Relaxed surfaces of Ca2MgS3 (P-3m1)

Miller indices refer to the conventional cell with roughly a = 3.9 Å, c = 9.7 Å. A slab's termination, or an adsorbate's site, needn't be the most stable one. Unless it was free, the lattice is the bulk crystal's, which may come from another functional.

A (10-12) slab (10 Ca, 5 Mg and 15 S atoms), relaxed in r2SCAN:
30
Lattice="3.9128 0 0 0 11.7419 0 0 0 26.2812" pbc="T T F"
S 0 3.939 7.482
S 0 11.557 7.523
Ca 1.956 1.896 7.556
Ca 1.956 5.966 7.653
S 0 7.98 7.7
Mg 1.956 9.758 7.865
S 1.956 1.969 10.328
Ca 0 3.992 10.347
Ca 0 11.685 10.331
S 1.956 6.011 10.445
Mg 0 7.814 10.357
S 1.956 9.646 10.372
S 0 0.004 13.141
Ca 1.956 2.036 13.135
Mg 1.956 5.875 13.141
S 0 7.684 13.079
Ca 1.956 9.713 13.146
S 0 4.065 13.203
S 1.956 5.738 15.836
S 1.956 2.103 15.909
Mg 0 3.935 15.925
Ca 0 7.757 15.934
Ca 0 0.064 15.95
S 1.956 9.78 15.954
Mg 1.956 1.991 18.416
S 0 3.769 18.581
Ca 1.956 5.783 18.628
Ca 1.956 9.853 18.725
S 0 0.192 18.759
S 0 7.81 18.799

A (10-13) slab (20 Ca, 10 Mg and 30 S atoms), relaxed in r2SCAN:
60
Lattice="7.8255 0 0 1.9564 13.9743 0 0 0 26.6454" pbc="T T F"
S 1.91 1.989 7.755
S 5.914 1.986 7.755
Mg 7.826 0.656 7.926
Ca 3.914 3.837 8.178
Ca 7.823 3.961 8.206
S 1.974 5.901 8.547
S 5.85 5.905 8.547
Ca 3.902 7.795 9.134
Ca 7.837 7.792 9.131
S 5.871 9.702 9.598
S 1.954 9.765 9.599
S 1.957 13.241 9.965
Mg 3.992 11.37 10.133
Mg 7.747 11.369 10.135
S 5.869 13.157 10.21
Ca 2.035 1.293 10.474
Ca 5.791 1.292 10.474
S 3.913 3.308 10.94
S 7.825 3.286 10.925
Ca 1.952 5.283 11.316
Ca 5.874 5.285 11.313
S 3.91 7.255 11.869
S 7.827 7.252 11.872
Mg 1.96 9.036 12.17
Mg 5.865 9.013 12.179
S 3.894 10.828 12.568
S 7.844 10.825 12.57
Ca 1.956 12.839 12.934
Ca 5.87 12.821 12.976
S 1.956 0.825 13.323
S 5.869 0.825 13.323
Ca 3.913 2.785 13.711
Ca 7.825 2.803 13.67
S 1.975 4.796 14.078
S 5.85 4.798 14.076
Mg 3.909 6.588 14.475
Mg 7.83 6.611 14.467
S 1.959 8.369 14.776
S 5.867 8.371 14.773
Ca 3.918 10.341 15.329
Ca 7.821 10.338 15.333
S 1.956 12.316 15.705
S 5.869 12.337 15.721
Ca 1.878 0.357 16.171
Ca 5.948 0.357 16.171
S 7.825 2.467 16.435
Mg 1.877 4.254 16.513
Mg 5.947 4.254 16.51
S 3.912 2.382 16.681
S 3.915 5.859 17.046
S 7.823 5.922 17.048
Ca 1.968 7.829 17.512
Ca 5.858 7.832 17.514
S 3.895 9.723 18.099
S 7.844 9.719 18.099
Ca 5.872 11.663 18.44
Ca 1.955 11.786 18.467
Mg 3.912 0.993 18.72
S 3.959 13.635 18.89
S 7.78 13.638 18.89
